Relaxed structures from a DFT study of these cases:
- V (Im-3m)
- pseudomorphic V on Cu(111)

They can include metastable forms and reference structures, such as a clean host or a free molecule. Learned potentials proposed many of the starting structures, and made any amorphous part.

Whole layers (Cu8V, net moment 0.3 μB), relaxed in r2SCAN+rVV10 with the first 2 atoms held:
9
Lattice="2.5177 0 0 1.2589 2.1804 0 0 0 36.4" pbc="T T F"
Cu 1.259 0.727 2
Cu 2.518 1.454 4.056
Cu 0 0 6.107
Cu 1.259 0.727 8.165
Cu 2.518 1.453 10.221
Cu 1.259 2.18 12.277
Cu 1.259 0.726 14.338
Cu 2.518 1.453 16.412
V 1.259 2.18 18.609

Whole layers (Cu8V), relaxed in r2SCAN+rVV10 with the first 2 atoms held:
9
Lattice="2.5177 0 0 1.2589 2.1804 0 0 0 36.4" pbc="T T F"
Cu 1.259 0.727 2
Cu 2.518 1.454 4.056
Cu 0 0 6.108
Cu 1.26 0.726 8.167
Cu 2.519 1.453 10.223
Cu 1.26 2.18 12.281
Cu 1.261 0.726 14.341
Cu 2.52 1.452 16.419
V 1.262 0.725 18.619

Whole layers (Cu8V), relaxed in PBEsol with the first 2 atoms held:
9
Lattice="2.52 0 0 1.26 2.1824 0 0 0 36.4328" pbc="T T F"
Cu 1.26 0.728 2.002
Cu 2.52 1.455 4.059
Cu 0.001 0 6.112
Cu 1.261 0.727 8.172
Cu 2.521 1.454 10.229
Cu 1.262 2.181 12.288
Cu 1.262 0.726 14.348
Cu 2.523 1.453 16.428
V 1.264 0.725 18.613

Whole layers (Cu8V), relaxed in rev-vdW-DF2 with the first 2 atoms held:
9
Lattice="2.5511 0 0 1.2755 2.2093 0 0 0 36.8827" pbc="T T F"
Cu 1.276 0.736 2.027
Cu 2.551 1.473 4.109
Cu 1.276 2.209 6.188
Cu 1.277 0.736 8.274
Cu 2.553 1.472 10.356
Cu 1.278 2.208 12.441
Cu 1.278 0.735 14.527
Cu 2.554 1.471 16.634
V 1.28 0.734 18.837

Whole layers (Cu8V, net moment 0.4 μB), relaxed in RPBE with the first 2 atoms held:
9
Lattice="2.5973 0 0 1.2986 2.2493 0 0 0 37.5502" pbc="T T F"
Cu 1.299 0.75 2.063
Cu 2.597 1.5 4.184
Cu 2.597 0 6.299
Cu 1.297 0.75 8.422
Cu 2.596 1.501 10.543
Cu 2.595 0.002 12.666
Cu 1.296 0.752 14.791
Cu 2.594 1.502 16.936
V 1.294 0.753 19.162

Whole layers (Cu8V2), relaxed in r2SCAN+rVV10 with the first 2 atoms held:
10
Lattice="2.5177 0 0 1.2589 2.1804 0 0 0 36.4" pbc="T T F"
Cu 1.259 0.727 2
Cu 2.518 1.454 4.056
Cu 2.515 0.001 6.107
Cu 1.255 0.727 8.165
Cu 2.511 1.455 10.221
Cu 2.508 0.002 12.279
Cu 1.245 0.73 14.335
Cu 2.514 1.45 16.413
V 1.283 0.706 18.612
V 1.923 1.787 20.822

Whole layers (Cu8V2), relaxed in r2SCAN+rVV10 with the first 2 atoms held:
10
Lattice="2.5177 0 0 1.2589 2.1804 0 0 0 36.4" pbc="T T F"
Cu 1.259 0.727 2
Cu 2.518 1.454 4.056
Cu 1.259 2.179 6.107
Cu 1.26 0.724 8.166
Cu 2.519 1.449 10.222
Cu 1.26 2.174 12.28
Cu 1.261 0.717 14.336
Cu 2.521 1.456 16.415
V 1.264 0.76 18.613
V 2.525 0.774 20.823

Whole layers (Cu8V2), relaxed in PBEsol with the first 2 atoms held:
10
Lattice="2.52 0 0 1.26 2.1824 0 0 0 36.4328" pbc="T T F"
Cu 1.26 0.728 2.002
Cu 2.52 1.455 4.059
Cu 2.518 0.001 6.112
Cu 1.258 0.729 8.172
Cu 2.517 1.458 10.23
Cu 2.515 0.004 12.289
Cu 1.253 0.733 14.348
Cu 2.522 1.454 16.427
V 1.279 0.717 18.617
V 1.925 1.798 20.81

Whole layers (Cu8V2), relaxed in rev-vdW-DF2 with the first 2 atoms held:
10
Lattice="2.5511 0 0 1.2755 2.2093 0 0 0 36.8827" pbc="T T F"
Cu 1.276 0.736 2.026
Cu 2.551 1.473 4.109
Cu 2.55 0.001 6.187
Cu 1.274 0.738 8.273
Cu 2.548 1.476 10.355
Cu 2.547 0.004 12.44
Cu 1.268 0.742 14.525
Cu 2.552 1.473 16.631
V 1.294 0.724 18.835
V 1.945 1.822 21.021

Whole layers (Cu8V2), relaxed in RPBE with the first 2 atoms held:
10
Lattice="2.5973 0 0 1.2986 2.2493 0 0 0 37.5502" pbc="T T F"
Cu 1.299 0.75 2.063
Cu 2.597 1.5 4.184
Cu 2.594 0.001 6.299
Cu 1.294 0.752 8.423
Cu 2.589 1.503 10.544
Cu 2.586 0.005 12.667
Cu 1.282 0.757 14.791
Cu 2.588 1.501 16.938
V 1.308 0.741 19.174
V 1.966 1.86 21.363

Whole layers (Cu8V3), relaxed in r2SCAN+rVV10 with the first 2 atoms held:
11
Lattice="2.5177 0 0 1.2589 2.1804 0 0 0 36.4" pbc="T T F"
Cu 1.259 0.727 2
Cu 2.518 1.454 4.056
Cu 0.002 0.001 6.107
Cu 1.263 0.729 8.166
Cu 2.525 1.458 10.222
Cu 0.009 0.005 12.279
Cu 1.268 0.733 14.338
Cu 2.53 1.453 16.417
V 1.293 0.741 18.619
V 1.941 1.839 20.898
V 3.208 1.847 23.138

Whole layers (Cu8V3), relaxed in PBEsol with the first 2 atoms held:
11
Lattice="2.52 0 0 1.26 2.1824 0 0 0 36.4328" pbc="T T F"
Cu 1.26 0.728 2.002
Cu 2.52 1.455 4.059
Cu 0.001 0.002 6.111
Cu 1.261 0.731 8.17
Cu 2.523 1.46 10.227
Cu 0.004 0.007 12.287
Cu 1.263 0.736 14.346
Cu 2.526 1.459 16.426
V 1.282 0.747 18.619
V 1.934 1.842 20.883
V 3.202 1.85 23.101

Whole layers (Cu8V3), relaxed in rev-vdW-DF2 with the first 2 atoms held:
11
Lattice="2.5511 0 0 1.2755 2.2093 0 0 0 36.8827" pbc="T T F"
Cu 1.276 0.736 2.026
Cu 2.551 1.473 4.109
Cu 0.001 0.001 6.188
Cu 1.277 0.738 8.274
Cu 2.555 1.476 10.357
Cu 0.005 0.004 12.443
Cu 1.281 0.741 14.529
Cu 2.56 1.472 16.638
V 1.303 0.753 18.848
V 1.961 1.863 21.112
V 3.246 1.869 23.327

Whole layers (Cu8V3), relaxed in RPBE with the first 2 atoms held:
11
Lattice="2.5973 0 0 1.2986 2.2493 0 0 0 37.5502" pbc="T T F"
Cu 1.299 0.75 2.063
Cu 2.597 1.5 4.184
Cu 2.598 0.002 6.298
Cu 1.299 0.755 8.421
Cu 2.599 1.507 10.541
Cu 2.6 0.009 12.663
Cu 1.3 0.761 14.788
Cu 2.598 1.506 16.935
V 1.316 0.769 19.175
V 1.983 1.901 21.455
V 3.29 1.907 23.682

Whole layers (Cu8V), relaxed in r2SCAN+rVV10 with the first 2 atoms held:
9
Lattice="2.5177 0 0 1.2589 2.1804 0 0 0 36.4" pbc="T T F"
Cu 1.259 0.727 2
Cu 2.518 1.454 4.056
Cu 2.517 0.002 6.107
Cu 1.257 0.731 8.166
Cu 2.515 1.46 10.22
Cu 2.515 0.008 12.282
Cu 1.255 0.737 14.353
V 2.513 1.466 16.55
Cu 2.513 0.013 18.713

Whole layers (Cu8V), relaxed in r2SCAN+rVV10 with the first 2 atoms held:
9
Lattice="2.5177 0 0 1.2589 2.1804 0 0 0 36.4" pbc="T T F"
Cu 1.259 0.727 2
Cu 2.518 1.454 4.056
Cu 2.516 0.001 6.107
Cu 1.256 0.728 8.166
Cu 2.514 1.456 10.22
Cu 2.512 0.003 12.283
Cu 1.252 0.731 14.359
V 2.51 1.458 16.547
Cu 1.251 0.731 18.704

Whole layers (Cu8V), relaxed in PBEsol with the first 2 atoms held:
9
Lattice="2.52 0 0 1.26 2.1824 0 0 0 36.4328" pbc="T T F"
Cu 1.26 0.728 2.002
Cu 2.52 1.455 4.059
Cu 2.518 0.001 6.112
Cu 1.257 0.729 8.172
Cu 2.516 1.458 10.229
Cu 2.514 0.004 12.294
Cu 1.252 0.732 14.371
V 2.511 1.461 16.549
Cu 1.251 0.733 18.697

Whole layers (Cu8V), relaxed in rev-vdW-DF2 with the first 2 atoms held:
9
Lattice="2.5511 0 0 1.2755 2.2093 0 0 0 36.8827" pbc="T T F"
Cu 1.276 0.736 2.027
Cu 2.551 1.473 4.109
Cu 2.548 0.002 6.188
Cu 1.27 0.74 8.274
Cu 2.543 1.478 10.357
Cu 2.54 0.006 12.449
Cu 1.262 0.745 14.553
V 2.535 1.483 16.746
Cu 1.26 0.746 18.912

Whole layers (Cu8V), relaxed in RPBE with the first 2 atoms held:
9
Lattice="2.5973 0 0 1.2986 2.2493 0 0 0 37.5502" pbc="T T F"
Cu 1.299 0.75 2.063
Cu 2.597 1.5 4.184
Cu 2.596 0.001 6.299
Cu 1.297 0.751 8.422
Cu 2.595 1.501 10.542
Cu 2.594 0.002 12.673
Cu 1.295 0.752 14.816
V 2.593 1.502 17.038
Cu 1.295 0.752 19.228
